Relaxed structures from a DFT study of interstitial H near the interface of Si4O5N2 on Si(001)

They can include metastable forms and reference structures, such as a clean host or a free molecule. Learned potentials proposed many of the starting structures, and made any amorphous part.

A periodic cell (H7N22O54Si154, charge -1), relaxed in r2SCAN:
237
Lattice="11.5491 0 0 0 11.5491 0 -0.5436 -0.5228 28.8671" pbc="T T T"
O 10.907 7.307 0.167
O 0.432 11.287 0.247
O 3.299 11.274 0.294
Si 10.341 11.386 0.486
Si 2.203 3.552 0.649
Si 9.266 3.811 0.588
O 5.171 6.026 0.609
Si 4.937 11.242 0.622
Si 4.586 7.533 0.67
Si 5.205 3.291 0.832
Si 9.465 7.435 1.022
Si 2.283 7.579 1.034
Si 1.854 11.321 1.104
Si 9.623 1.74 1.766
O 5.585 8.088 1.829
H 7.509 3.263 2.014
Si 1.789 5.514 2.029
Si 9.54 9.579 1.962
Si 5.455 1.437 2.108
Si 5.486 5.233 2.058
Si 1.848 1.807 2.216
Si 9.351 5.497 2.239
Si 5.554 9.676 2.289
Si 1.821 9.416 2.394
Si 7.578 1.98 3.035
Si 11.369 1.835 3.393
Si 11.387 5.555 3.423
Si 7.622 9.726 3.419
Si 3.647 5.559 3.509
Si 7.384 5.656 3.452
Si 11.332 9.454 3.514
Si 3.698 1.708 3.621
Si 3.701 9.567 3.74
Si 7.496 7.667 4.708
Si 7.588 0.084 4.752
Si 7.497 3.694 4.76
Si 11.372 3.689 4.845
Si 11.349 7.496 4.812
Si 11.359 11.444 4.79
Si 3.703 3.677 4.909
Si 3.699 7.514 4.878
Si 3.656 11.445 5.062
Si 9.403 7.55 6.141
Si 9.446 -0.098 6.169
Si 1.743 3.679 6.224
Si 5.645 3.68 6.224
Si 9.415 3.708 6.169
Si 1.732 7.538 6.186
Si 5.641 7.573 6.191
Si 5.696 11.434 6.197
Si 1.671 11.431 6.251
Si 9.424 5.64 7.539
Si 1.707 9.477 7.54
Si 5.611 9.503 7.548
Si 9.449 9.5 7.505
Si 1.723 1.781 7.609
Si 5.624 1.764 7.586
Si 9.456 1.791 7.564
Si 1.743 5.627 7.571
Si 5.642 5.637 7.553
Si 3.68 1.758 8.917
Si 7.536 1.766 8.937
Si 3.694 5.643 8.915
Si 7.533 5.636 8.945
Si 11.356 5.643 8.926
Si 3.648 9.502 8.873
Si 7.537 9.498 8.902
Si 11.355 9.492 8.907
Si 11.363 1.784 8.956
Si -0.174 -0.154 10.313
Si 3.655 -0.161 10.285
Si 7.523 -0.153 10.316
Si -0.175 3.703 10.291
Si 3.683 3.684 10.257
Si 7.521 3.687 10.273
Si -0.169 7.595 10.276
Si 3.656 7.604 10.257
Si 7.532 7.591 10.275
Si 1.771 3.667 11.635
Si 5.597 3.693 11.628
Si 9.436 3.651 11.616
Si 9.462 7.613 11.627
Si 5.583 7.666 11.608
Si 1.762 -0.163 11.69
Si 5.564 -0.153 11.661
Si 9.454 -0.148 11.682
Si 1.748 7.568 11.662
Si 9.48 5.621 12.843
Si 5.537 5.703 12.849
Si 5.561 1.765 13.017
Si 1.756 5.594 12.966
Si 1.745 1.764 13.061
Si 9.442 1.768 13.056
Si 1.802 9.471 13.085
Si 5.614 9.53 13.11
Si 9.448 9.501 13.075
Si 7.516 5.781 14.045
Si -0.214 5.446 14.252
Si 3.695 5.68 14.314
Si -0.185 1.717 14.444
Si 7.479 1.732 14.384
Si 3.673 1.819 14.44
Si -0.154 9.427 14.403
Si 3.713 9.466 14.531
Si 7.555 9.63 14.516
Si 7.327 3.865 15.291
Si -0.126 7.371 15.533
Si 7.528 7.555 15.595
Si -0.187 -0.23 15.815
Si 3.733 -0.094 15.823
Si -0.265 3.62 15.84
Si 3.611 3.814 15.753
Si 3.732 7.481 15.879
Si 7.619 -0.009 16.061
Si 9.066 3.865 16.752
Si 5.622 4.45 16.807
Si 9.486 7.091 16.78
Si 1.682 6.887 16.935
Si 1.745 0.176 17.034
Si 5.779 6.803 16.953
H 1.729 1.675 17.056
Si 1.702 4.377 17.072
Si 5.579 -0.038 17.317
N 9.286 5.434 17.418
Si 9.678 -0.034 17.483
O 8.303 2.767 17.788
O 1.365 7.851 18.239
O 5.361 10.114 18.219
N 5.65 1.347 18.439
O 6.041 3.957 18.357
N 9.773 7.638 18.423
O 10.24 1.125 18.54
O 6.282 6.977 18.513
O 9.472 10.24 18.472
Si 6.902 2.602 18.614
O 1.982 3.712 18.558
Si 9.7 6.009 18.952
Si 1.841 -0.054 19.371
Si 9.384 8.939 19.43
O 11.132 5.443 19.463
N 3.558 -0.103 19.625
O 3.41 8.669 19.572
Si 4.426 9.94 19.561
Si 1.801 8.376 19.698
Si 4.54 1.321 19.802
Si 7.135 7.059 19.892
Si 10.864 1.327 20.043
N 1.043 1.488 19.961
Si 1.922 3.039 20.037
N 7.796 8.664 20.021
O 7.407 2.317 20.117
N 8.483 5.92 20.127
N 1.182 9.992 20.071
N 3.483 2.525 20.58
O 1.353 7.101 20.687
O 7.557 -0.305 20.814
Si 0.44 5.7 20.825
O 10.366 9.029 20.774
O 5.409 9.704 20.822
O 10.593 -0.004 20.911
O 10.149 2.506 20.905
H 6.139 6.83 20.938
O 1.322 4.294 20.98
Si 7.014 9.741 21.08
Si 7.05 1.183 21.244
Si -0.111 10.2 21.195
N 5.37 1.159 21.353
Si 9.009 5.646 21.737
N 10.743 5.867 22.032
H 2.904 0.52 22.093
Si 3.881 1.611 22.085
O 8.618 4.155 22.228
Si 9.255 2.675 22.276
O 8.002 1.649 22.464
O 8.093 6.701 22.553
O 7.316 9.271 22.612
O 0.521 10.397 22.684
Si 7.226 7.816 23.329
O 5.638 7.43 23.366
O 10.178 2.453 23.574
O 3.949 2.049 23.653
Si 10.955 6.159 23.724
H 1.208 4.679 23.76
O 10.806 7.745 24.068
Si 0.996 10.907 24.181
H 7.08 4.373 24.338
N 0.853 5.453 24.308
O 3.224 8.09 24.327
O 2.507 -0.056 24.368
O 9.636 5.537 24.453
O 0.054 0.577 24.659
Si 4.702 7.508 24.688
Si 3.581 1.04 24.925
N 7.832 7.747 24.926
Si 10.469 1.681 24.966
N 0.873 9.49 25.125
N 7.105 4.955 25.163
Si 8.38 6.084 25.328
Si 10.901 8.757 25.343
O 4.909 0.257 25.414
O 4.597 6.021 25.364
O 9.783 9.917 25.406
Si 2.193 8.504 25.535
O 9.186 0.915 25.589
N 5.372 8.609 25.824
O 10.94 2.802 26.014
Si 1.342 5.546 25.967
Si 7.051 8.824 26.047
N 7.265 10.544 26.024
O 3.028 1.952 26.137
Si 5.729 5.14 26.166
O 1.8 7.079 26.199
Si 8.894 11.007 26.238
O 2.476 4.469 26.378
O 2.957 9.379 26.642
Si 5.921 -0.092 26.658
O 10.873 7.919 26.718
N 5.096 3.669 26.783
N 8.869 6.157 26.947
Si 3.403 3.294 27.016
N 0.004 5.264 27.015
Si 4.445 9.09 27.177
O 6.465 1.288 27.299
Si -0.413 3.633 27.387
O 6.29 6.036 27.408
Si 10.456 6.516 27.436
O 7.449 8.374 27.56
O 9.247 10.987 27.82
Si 6.09 2.756 27.925
N 5.094 10.524 27.878
Si 7.624 6.786 27.962
O 0.731 2.83 28.188
O 4.354 7.871 28.215
O 7.487 3.432 28.364
O 9.918 3.67 28.407
H 1.227 7.301 28.541
N 3.198 3.007 28.724

A periodic cell (H7N22O54Si154, charge -1), relaxed in r2SCAN:
237
Lattice="11.5491 0 0 0 11.5491 0 -0.5436 -0.5228 28.8671" pbc="T T T"
O 10.899 7.301 0.154
O 0.499 11.286 0.22
O 3.352 11.321 0.342
Si 10.405 11.406 0.422
Si 9.239 3.798 0.531
O 5.162 6.038 0.598
Si 4.995 11.278 0.648
H 8.051 1.006 0.737
Si 2.191 3.54 0.668
Si 4.578 7.547 0.669
Si 5.206 3.276 0.825
Si 9.463 7.425 1.023
Si 2.278 7.586 1.035
Si 1.89 11.347 1.12
Si 9.244 1.63 1.546
O 5.567 8.083 1.848
Si 9.582 9.579 1.936
Si 5.484 5.234 2.037
Si 1.793 5.517 2.032
Si 5.482 1.475 2.171
Si 1.779 1.82 2.249
Si 9.387 5.464 2.218
Si 5.572 9.676 2.296
Si 1.836 9.428 2.395
Si 7.559 1.784 3.32
Si 11.228 1.871 3.334
Si 11.402 5.54 3.439
Si 7.405 5.609 3.425
Si 7.653 9.674 3.389
Si 3.657 5.56 3.508
Si 11.346 9.467 3.518
Si 3.663 1.737 3.618
Si 3.714 9.577 3.744
Si 7.514 7.627 4.701
Si 11.361 -0.058 4.753
Si 7.58 -0.04 4.826
Si 7.494 3.68 4.787
Si 11.39 3.665 4.849
Si 11.363 7.499 4.805
Si 3.693 3.689 4.924
Si 3.71 7.52 4.873
Si 3.638 -0.085 5.051
Si 9.419 7.541 6.138
Si 1.653 -0.109 6.241
Si 9.486 -0.094 6.185
Si 1.74 3.7 6.244
Si 5.632 3.693 6.238
Si 9.435 3.717 6.172
Si 1.741 7.54 6.185
Si 5.652 7.564 6.184
Si 5.656 11.433 6.224
Si 9.431 5.641 7.548
Si 1.711 9.485 7.531
Si 9.449 9.492 7.506
Si 1.726 1.787 7.607
Si 5.626 1.774 7.599
Si 9.458 1.802 7.57
Si 1.753 5.641 7.587
Si 5.642 5.643 7.567
Si 5.614 9.49 7.554
Si 3.678 1.76 8.923
Si 7.54 1.768 8.945
Si 11.362 5.648 8.934
Si 3.697 5.653 8.932
Si 3.646 9.501 8.875
Si 7.541 9.499 8.907
Si 11.36 9.494 8.903
Si 11.368 1.789 8.958
Si 7.538 5.64 8.951
Si -0.172 -0.152 10.312
Si 3.66 -0.16 10.286
Si 7.525 -0.151 10.321
Si -0.171 3.706 10.296
Si 3.685 3.687 10.264
Si 7.523 3.691 10.278
Si -0.171 7.601 10.279
Si 3.659 7.611 10.269
Si 7.533 7.593 10.282
Si 1.772 3.669 11.64
Si 5.599 3.694 11.633
Si 9.439 3.654 11.62
Si 9.463 7.617 11.633
Si 5.586 7.672 11.616
Si 1.764 -0.162 11.691
Si 5.566 -0.152 11.665
Si 9.458 -0.147 11.684
Si 1.746 7.574 11.666
Si 9.481 5.623 12.846
Si 5.538 5.705 12.852
Si 5.563 1.766 13.02
Si 1.755 5.597 12.968
Si 1.746 1.765 13.064
Si 9.443 1.769 13.059
Si 1.803 9.475 13.089
Si 5.616 9.534 13.117
Si 9.449 9.505 13.08
Si 7.517 5.782 14.048
Si -0.215 5.447 14.255
Si 3.694 5.682 14.315
Si -0.185 1.717 14.446
Si 7.48 1.732 14.386
Si 3.674 1.82 14.442
Si -0.153 9.429 14.406
Si 3.713 9.469 14.534
Si 7.556 9.634 14.521
Si 7.327 3.866 15.293
Si -0.127 7.372 15.535
Si 7.528 7.557 15.597
Si -0.187 -0.228 15.818
Si 3.734 -0.092 15.826
Si -0.266 3.621 15.842
Si 3.61 3.816 15.753
Si 3.732 7.482 15.881
Si 7.619 -0.007 16.066
Si 9.064 3.865 16.756
Si 5.621 4.452 16.807
Si 9.484 7.091 16.782
Si 1.682 6.886 16.936
Si 1.744 0.179 17.035
Si 5.777 6.805 16.953
H 1.728 1.678 17.055
Si 1.701 4.377 17.073
Si 5.577 -0.037 17.321
N 9.281 5.436 17.419
Si 9.677 -0.034 17.484
O 8.301 2.768 17.793
O 1.365 7.85 18.239
O 5.357 10.114 18.222
N 5.647 1.347 18.443
O 6.037 3.959 18.357
N 9.769 7.639 18.424
O 10.238 1.123 18.541
O 6.276 6.98 18.513
O 9.469 10.24 18.471
Si 6.898 2.604 18.618
O 1.982 3.712 18.559
Si 9.694 6.01 18.954
Si 1.839 -0.053 19.37
Si 9.38 8.94 19.431
O 11.127 5.443 19.462
N 3.555 -0.102 19.628
O 3.407 8.669 19.577
Si 4.422 9.941 19.564
Si 1.797 8.376 19.699
Si 4.537 1.322 19.807
Si 7.129 7.064 19.893
Si 10.862 1.328 20.044
N 1.041 1.489 19.961
Si 1.92 3.04 20.038
N 7.791 8.667 20.02
O 7.399 2.322 20.122
N 8.475 5.924 20.128
N 1.177 9.992 20.065
N 3.48 2.526 20.582
O 1.344 7.101 20.688
O 7.553 -0.301 20.811
Si 0.433 5.698 20.825
O 10.362 9.031 20.774
O 5.406 9.705 20.825
O 10.596 -0.001 20.918
O 10.14 2.51 20.895
H 6.132 6.836 20.939
O 1.317 4.294 20.979
Si 7.012 9.745 21.081
Si 7.046 1.185 21.247
Si -0.111 10.199 21.194
N 5.365 1.16 21.358
Si 8.997 5.648 21.739
N 10.734 5.856 22.031
H 2.897 0.523 22.095
Si 3.875 1.613 22.089
O 8.603 4.157 22.226
Si 9.25 2.68 22.268
O 8.002 1.649 22.464
O 8.081 6.703 22.557
O 7.317 9.277 22.613
O 0.534 10.38 22.678
Si 7.22 7.824 23.333
O 5.628 7.452 23.374
O 10.186 2.47 23.557
O 3.941 2.052 23.656
Si 10.95 6.151 23.721
H 1.188 4.657 23.778
O 10.819 7.741 24.04
Si 1.003 10.899 24.173
H 7.052 4.38 24.338
N 0.847 5.447 24.311
O 3.216 8.114 24.343
O 2.513 -0.065 24.37
O 9.624 5.545 24.457
O 0.063 0.579 24.622
Si 4.695 7.533 24.699
Si 3.58 1.038 24.927
Si 10.485 1.685 24.939
N 7.823 7.752 24.932
N 0.868 9.494 25.131
N 7.082 4.963 25.163
Si 8.363 6.086 25.329
Si 10.893 8.756 25.311
O 9.773 9.916 25.31
O 4.912 0.256 25.407
O 4.576 6.043 25.366
O 9.199 0.922 25.558
Si 2.186 8.514 25.555
N 5.367 8.632 25.837
O 10.987 2.796 25.983
Si 1.329 5.549 25.972
N 7.278 10.555 26.019
O 3.025 1.949 26.142
Si 7.05 8.835 26.055
Si 5.705 5.159 26.166
O 1.786 7.082 26.206
Si 8.918 11.001 26.186
O 2.454 4.468 26.395
Si 5.942 -0.067 26.646
O 10.838 7.918 26.688
O 2.948 9.388 26.667
N 5.066 3.693 26.787
Si 3.384 3.291 27.026
N -0.017 5.262 27.01
N 8.847 6.148 26.95
O 6.486 1.345 27.22
Si 4.446 9.127 27.191
Si -0.408 3.62 27.364
O 6.268 6.063 27.4
Si 10.435 6.519 27.422
O 7.452 8.382 27.566
O 9.356 10.925 27.735
Si 6.072 2.772 27.903
N 5.108 10.566 27.879
Si 7.609 6.792 27.964
O 0.734 2.848 28.192
O 4.368 7.915 28.241
O 9.882 3.574 28.335
O 7.413 3.53 28.393
H 1.211 7.309 28.546
N 3.189 2.985 28.739

A periodic cell (H7N22O54Si154, charge -1), relaxed in r2SCAN:
237
Lattice="11.5491 0 0 0 11.5491 0 -0.5436 -0.5228 28.8671" pbc="T T T"
O 10.908 7.271 0.156
O 3.281 11.219 0.243
O 0.453 11.251 0.193
Si 10.367 11.357 0.438
Si 9.299 3.804 0.567
O 5.171 6.003 0.606
Si 4.578 7.51 0.649
Si 4.916 11.214 0.586
Si 2.208 3.538 0.65
Si 5.211 3.282 0.826
Si 9.466 7.415 1.011
Si 2.279 7.563 1.022
Si 1.856 11.288 1.075
Si 9.613 1.703 1.704
O 5.568 8.069 1.812
Si 9.545 9.566 1.942
Si 5.458 1.393 2.042
Si 1.79 5.503 2.027
Si 5.482 5.218 2.062
Si 1.848 1.78 2.196
Si 9.357 5.474 2.24
Si 5.561 9.659 2.27
Si 1.825 9.4 2.389
Si 7.623 1.268 2.866
Si 11.351 1.838 3.381
Si 11.392 5.552 3.425
Si 7.626 9.638 3.38
Si 3.647 5.555 3.511
Si 7.385 5.654 3.454
Si 11.332 9.439 3.503
Si 3.72 1.715 3.602
Si 3.71 9.558 3.73
H 7.503 2.728 3.942
Si 7.504 7.625 4.733
Si 7.591 -0.08 4.781
Si 11.363 3.692 4.847
Si 11.346 7.494 4.818
Si 11.365 11.441 4.768
Si 3.694 3.679 4.912
Si 3.702 7.514 4.882
Si 7.465 3.925 5.007
Si 3.648 11.448 5.036
Si 1.672 -0.105 6.241
Si 5.667 -0.086 6.203
Si 9.475 -0.078 6.174
Si 1.733 3.69 6.231
Si 9.451 3.764 6.237
Si 1.731 7.542 6.188
Si 9.408 7.541 6.158
Si 5.638 7.569 6.203
Si 5.568 3.749 6.318
Si 1.707 9.488 7.532
Si 5.614 9.516 7.543
Si 9.443 9.508 7.504
Si 1.718 1.79 7.609
Si 5.616 1.788 7.605
Si 9.452 1.81 7.573
Si 1.737 5.64 7.585
Si 5.596 5.684 7.622
Si 9.452 5.675 7.596
Si 3.668 1.774 8.93
Si 7.532 1.78 8.947
Si 3.646 9.522 8.873
Si 7.535 9.514 8.905
Si 11.355 9.512 8.905
Si 11.361 1.798 8.963
Si 3.66 5.679 8.97
Si 7.528 5.655 8.961
Si 11.373 5.669 8.972
Si -0.177 -0.138 10.321
Si 3.65 -0.146 10.292
Si 7.519 -0.14 10.324
Si -0.17 3.715 10.309
Si 3.673 3.699 10.276
Si 7.517 3.703 10.283
Si -0.167 7.628 10.299
Si 3.637 7.641 10.287
Si 7.527 7.61 10.287
Si 5.592 3.705 11.635
Si 9.434 3.664 11.623
Si 9.458 7.635 11.637
Si 5.577 7.686 11.617
Si 1.758 -0.147 11.699
Si 5.559 -0.14 11.666
Si 9.451 -0.134 11.689
Si 1.767 3.676 11.655
Si 1.739 7.607 11.688
Si 9.477 5.637 12.845
Si 5.533 5.718 12.851
Si 5.558 1.778 13.023
Si 1.751 5.615 12.97
Si 1.744 1.776 13.076
Si 9.439 1.781 13.063
Si 1.796 9.498 13.107
Si 5.609 9.546 13.119
Si 9.443 9.518 13.086
Si 7.511 5.793 14.048
Si -0.218 5.461 14.256
Si 3.691 5.694 14.318
Si 7.475 1.742 14.389
Si -0.161 9.445 14.416
Si -0.189 1.727 14.452
Si 3.674 1.829 14.451
Si 3.711 9.482 14.543
Si 7.55 9.644 14.524
Si 7.322 3.876 15.294
Si -0.13 7.385 15.536
Si 7.522 7.566 15.598
Si -0.194 -0.217 15.825
Si 3.735 -0.082 15.832
Si -0.267 3.632 15.842
Si 3.61 3.826 15.755
Si 3.73 7.493 15.885
Si 7.618 0.001 16.066
Si 9.064 3.874 16.752
Si 5.62 4.459 16.812
Si 9.482 7.102 16.777
Si 1.679 6.894 16.934
Si 1.743 0.188 17.035
Si 5.775 6.811 16.955
H 1.726 1.686 17.064
Si 1.7 4.387 17.071
Si 5.58 -0.031 17.321
N 9.284 5.445 17.413
Si 9.672 -0.026 17.486
O 8.304 2.779 17.794
O 1.361 7.856 18.24
O 5.367 10.12 18.226
N 5.651 1.353 18.444
O 6.039 3.964 18.363
N 9.771 7.646 18.423
O 10.236 1.13 18.545
O 6.278 6.984 18.516
O 9.464 10.249 18.478
Si 6.902 2.61 18.618
O 1.983 3.718 18.557
Si 9.703 6.015 18.945
Si 1.843 -0.05 19.368
Si 9.38 8.944 19.43
O 11.136 5.449 19.454
N 3.559 -0.1 19.627
O 3.411 8.672 19.572
Si 4.426 9.944 19.563
Si 1.801 8.38 19.696
Si 4.54 1.324 19.803
Si 7.137 7.058 19.89
Si 10.866 1.331 20.043
N 1.044 1.492 19.962
Si 1.924 3.042 20.034
N 7.795 8.663 20.025
O 7.407 2.318 20.12
N 8.485 5.918 20.12
N 1.181 9.996 20.066
N 3.484 2.529 20.581
O 1.353 7.105 20.687
O 7.555 -0.306 20.82
Si 0.444 5.701 20.816
O 10.364 9.032 20.773
O 5.406 9.704 20.827
O 10.598 0.002 20.917
O 10.149 2.511 20.902
H 6.146 6.823 20.94
O 1.326 4.297 20.978
Si 7.011 9.739 21.082
Si 7.048 1.183 21.245
Si -0.11 10.201 21.188
N 5.368 1.161 21.357
Si 9.012 5.638 21.726
N 10.746 5.854 22.023
H 2.897 0.524 22.092
Si 3.877 1.613 22.083
O 8.616 4.152 22.228
Si 9.254 2.673 22.27
O 8.002 1.648 22.465
O 8.105 6.694 22.549
O 7.311 9.264 22.615
O 0.529 10.383 22.676
Si 7.23 7.803 23.32
O 5.645 7.404 23.352
O 10.183 2.447 23.564
O 3.943 2.047 23.653
H 1.231 4.671 23.736
Si 10.962 6.136 23.713
O 10.816 7.721 24.058
Si 1.003 10.89 24.171
H 7.082 4.36 24.322
N 0.861 5.429 24.295
O 3.226 8.06 24.309
O 2.513 -0.072 24.364
O 9.644 5.516 24.45
O 0.059 0.559 24.645
Si 4.706 7.482 24.671
Si 3.583 1.029 24.918
Si 10.476 1.665 24.947
N 7.837 7.728 24.917
N 0.877 9.472 25.112
N 7.112 4.932 25.154
Si 8.384 6.066 25.316
Si 10.905 8.739 25.326
O 4.918 0.253 25.402
O 4.601 5.996 25.351
O 9.786 9.899 25.366
Si 2.196 8.482 25.515
O 9.189 0.902 25.567
N 5.376 8.584 25.805
O 10.962 2.778 25.997
Si 1.349 5.529 25.953
Si 7.053 8.804 26.033
N 7.267 10.525 26.003
O 3.031 1.934 26.138
Si 5.735 5.119 26.154
O 1.8 7.061 26.187
Si 8.898 10.987 26.202
O 2.482 4.454 26.377
Si 5.927 -0.11 26.643
O 2.964 9.358 26.617
O 10.867 7.908 26.707
N 5.103 3.648 26.777
N 8.869 6.138 26.937
Si 3.408 3.276 27.012
N 0.007 5.25 26.996
Si 4.448 9.065 27.155
O 6.477 1.269 27.292
Si -0.394 3.616 27.361
O 6.294 6.012 27.4
Si 10.457 6.501 27.421
O 7.446 8.356 27.549
O 9.261 10.952 27.779
Si 6.087 2.73 27.92
N 5.094 10.5 27.852
Si 7.624 6.77 27.95
O 0.743 2.827 28.181
O 4.353 7.845 28.193
O 7.465 3.408 28.424
O 9.917 3.633 28.363
H 1.213 7.294 28.534
N 3.204 2.991 28.723

A periodic cell (H7N22O54Si154, net moment 1 μB), relaxed in r2SCAN:
237
Lattice="11.5491 0 0 0 11.5491 0 -0.5436 -0.5228 28.8671" pbc="T T T"
O 10.907 7.272 0.154
O 0.435 11.27 0.223
O 3.282 11.244 0.263
Si 10.347 11.356 0.437
Si 2.204 3.542 0.643
Si 9.297 3.814 0.563
O 5.166 6.004 0.605
Si 4.577 7.513 0.648
Si 4.919 11.213 0.581
Si 5.212 3.284 0.814
Si 9.463 7.415 0.998
Si 2.275 7.57 1.011
Si 1.851 11.301 1.086
Si 9.615 1.712 1.712
O 5.558 8.063 1.826
Si 9.552 9.557 1.943
Si 5.446 1.402 2.049
Si 1.788 5.509 2.018
Si 5.471 5.223 2.059
Si 1.843 1.793 2.202
Si 9.361 5.484 2.239
Si 5.543 9.655 2.271
Si 1.822 9.402 2.384
Si 7.613 1.343 2.934
Si 11.349 1.839 3.39
Si 11.395 5.555 3.423
Si 7.382 5.672 3.439
Si 7.621 9.645 3.378
Si 3.639 5.56 3.509
Si 11.334 9.443 3.505
Si 3.71 1.714 3.612
Si 3.699 9.56 3.733
H 7.517 2.777 3.883
Si 7.499 7.642 4.725
Si 7.588 -0.081 4.801
Si 11.368 3.697 4.845
Si 11.35 7.496 4.815
Si 11.367 11.441 4.772
Si 3.693 3.684 4.909
Si 3.697 7.515 4.879
Si 7.477 3.957 5.008
Si 3.642 11.446 5.041
Si 1.668 -0.107 6.248
Si 5.658 -0.092 6.209
Si 9.481 -0.081 6.181
Si 1.736 3.686 6.232
Si 9.461 3.757 6.239
Si 1.731 7.541 6.189
Si 9.41 7.55 6.151
Si 5.633 7.576 6.199
Si 5.57 3.738 6.31
Si 1.706 9.486 7.536
Si 9.444 9.506 7.511
Si 1.72 1.788 7.613
Si 5.62 1.783 7.608
Si 9.452 1.807 7.582
Si 1.74 5.639 7.583
Si 5.609 5.684 7.616
Si 9.445 5.679 7.594
Si 5.615 9.513 7.551
Si 3.671 1.77 8.931
Si 3.645 9.519 8.875
Si 7.536 9.511 8.911
Si 11.357 9.508 8.909
Si 7.534 1.777 8.954
Si 11.365 1.795 8.967
Si 3.667 5.672 8.96
Si 7.53 5.652 8.967
Si 11.372 5.667 8.965
Si -0.174 -0.142 10.323
Si 3.653 -0.149 10.294
Si 7.522 -0.144 10.328
Si -0.173 3.714 10.307
Si 3.678 3.696 10.273
Si 7.519 3.7 10.287
Si -0.166 7.623 10.297
Si 3.644 7.635 10.282
Si 7.529 7.607 10.291
Si 5.594 3.702 11.638
Si 9.436 3.661 11.626
Si 9.461 7.629 11.64
Si 5.579 7.682 11.62
Si 1.761 -0.152 11.701
Si 5.561 -0.144 11.669
Si 9.454 -0.138 11.691
Si 1.769 3.675 11.651
Si 1.744 7.597 11.686
Si 9.479 5.632 12.849
Si 5.535 5.714 12.855
Si 5.56 1.774 13.025
Si 1.754 5.609 12.973
Si 1.745 1.773 13.073
Si 9.442 1.777 13.065
Si 1.801 9.491 13.106
Si 5.612 9.542 13.122
Si 9.446 9.513 13.087
Si 7.513 5.79 14.05
Si -0.216 5.454 14.257
Si 3.693 5.69 14.319
Si 7.478 1.738 14.389
Si 3.673 1.826 14.449
Si -0.157 9.439 14.414
Si -0.186 1.722 14.451
Si 3.713 9.477 14.544
Si 7.553 9.641 14.524
Si 7.325 3.872 15.293
Si -0.127 7.379 15.535
Si 7.525 7.564 15.598
Si -0.189 -0.222 15.823
Si 3.735 -0.085 15.832
Si -0.266 3.627 15.843
Si 3.611 3.822 15.756
Si 3.731 7.488 15.885
Si 7.619 -0.001 16.066
Si 9.065 3.869 16.753
Si 5.622 4.455 16.811
Si 9.484 7.098 16.779
Si 1.68 6.891 16.937
Si 1.745 0.184 17.037
Si 5.777 6.808 16.955
H 1.728 1.682 17.055
Si 1.701 4.383 17.073
Si 5.58 -0.034 17.322
N 9.285 5.441 17.41
Si 9.676 -0.031 17.486
O 8.303 2.772 17.788
O 1.361 7.855 18.237
O 5.365 10.116 18.219
N 5.652 1.351 18.441
O 6.041 3.961 18.358
N 9.772 7.642 18.42
O 10.239 1.128 18.539
O 6.279 6.98 18.514
O 9.465 10.243 18.472
Si 6.903 2.606 18.618
O 1.984 3.713 18.556
Si 9.703 6.011 18.946
Si 1.844 -0.052 19.371
Si 9.381 8.941 19.429
O 11.137 5.445 19.451
N 3.56 -0.102 19.624
O 3.411 8.669 19.567
Si 4.426 9.94 19.56
Si 1.802 8.378 19.696
Si 4.541 1.322 19.802
Si 7.136 7.056 19.89
Si 10.867 1.328 20.041
N 1.045 1.489 19.96
Si 1.925 3.039 20.035
N 7.795 8.661 20.022
O 7.408 2.316 20.119
N 8.485 5.916 20.119
N 1.183 9.993 20.067
N 3.485 2.526 20.579
O 1.353 7.101 20.684
O 7.556 -0.308 20.816
Si 0.445 5.698 20.814
O 10.365 9.029 20.771
O 5.407 9.7 20.823
O 10.597 -0.001 20.912
O 10.148 2.509 20.897
H 6.144 6.822 20.939
O 1.326 4.295 20.976
Si 7.012 9.738 21.079
Si 7.05 1.18 21.245
Si -0.111 10.199 21.187
N 5.369 1.159 21.356
Si 9.012 5.635 21.725
N 10.746 5.853 22.021
H 2.9 0.522 22.092
Si 3.879 1.612 22.082
O 8.616 4.15 22.227
Si 9.255 2.67 22.266
O 8.004 1.644 22.464
O 8.104 6.689 22.551
O 7.312 9.262 22.612
O 0.525 10.382 22.678
Si 7.229 7.802 23.315
O 5.643 7.404 23.352
O 10.186 2.446 23.56
O 3.942 2.048 23.654
H 1.256 4.697 23.724
Si 10.961 6.136 23.71
O 10.812 7.721 24.058
Si 1.001 10.89 24.169
H 7.077 4.363 24.319
N 0.861 5.431 24.297
O 3.223 8.065 24.313
O 2.512 -0.074 24.366
O 9.648 5.515 24.453
O 0.059 0.558 24.651
Si 4.703 7.485 24.667
Si 3.579 1.03 24.915
Si 10.475 1.665 24.942
N 7.835 7.727 24.916
N 0.875 9.473 25.116
N 7.111 4.93 25.155
Si 8.384 6.065 25.31
Si 10.904 8.739 25.323
O 4.915 0.257 25.405
O 4.598 5.999 25.352
O 9.783 9.899 25.371
Si 2.193 8.484 25.519
O 9.187 0.904 25.567
N 5.375 8.586 25.805
O 10.954 2.778 25.998
Si 1.349 5.532 25.951
Si 7.053 8.805 26.028
N 7.265 10.527 26.004
O 3.029 1.932 26.14
Si 5.733 5.122 26.149
O 1.801 7.063 26.195
Si 8.896 10.989 26.197
O 2.48 4.457 26.384
Si 5.927 -0.107 26.638
O 2.96 9.357 26.629
O 10.864 7.91 26.708
N 5.101 3.65 26.776
N 8.867 6.135 26.936
Si 3.405 3.275 27.007
N 0.006 5.25 26.997
Si 4.449 9.067 27.152
O 6.48 1.269 27.297
Si -0.395 3.617 27.357
O 6.288 6.01 27.402
Si 10.455 6.502 27.415
O 7.444 8.358 27.547
O 9.252 10.958 27.781
Si 6.088 2.734 27.908
Si 7.62 6.771 27.94
N 5.095 10.504 27.854
O 0.738 2.824 28.181
O 4.364 7.856 28.204
O 7.46 3.413 28.431
O 9.922 3.634 28.373
H 1.209 7.3 28.525
N 3.202 2.989 28.725
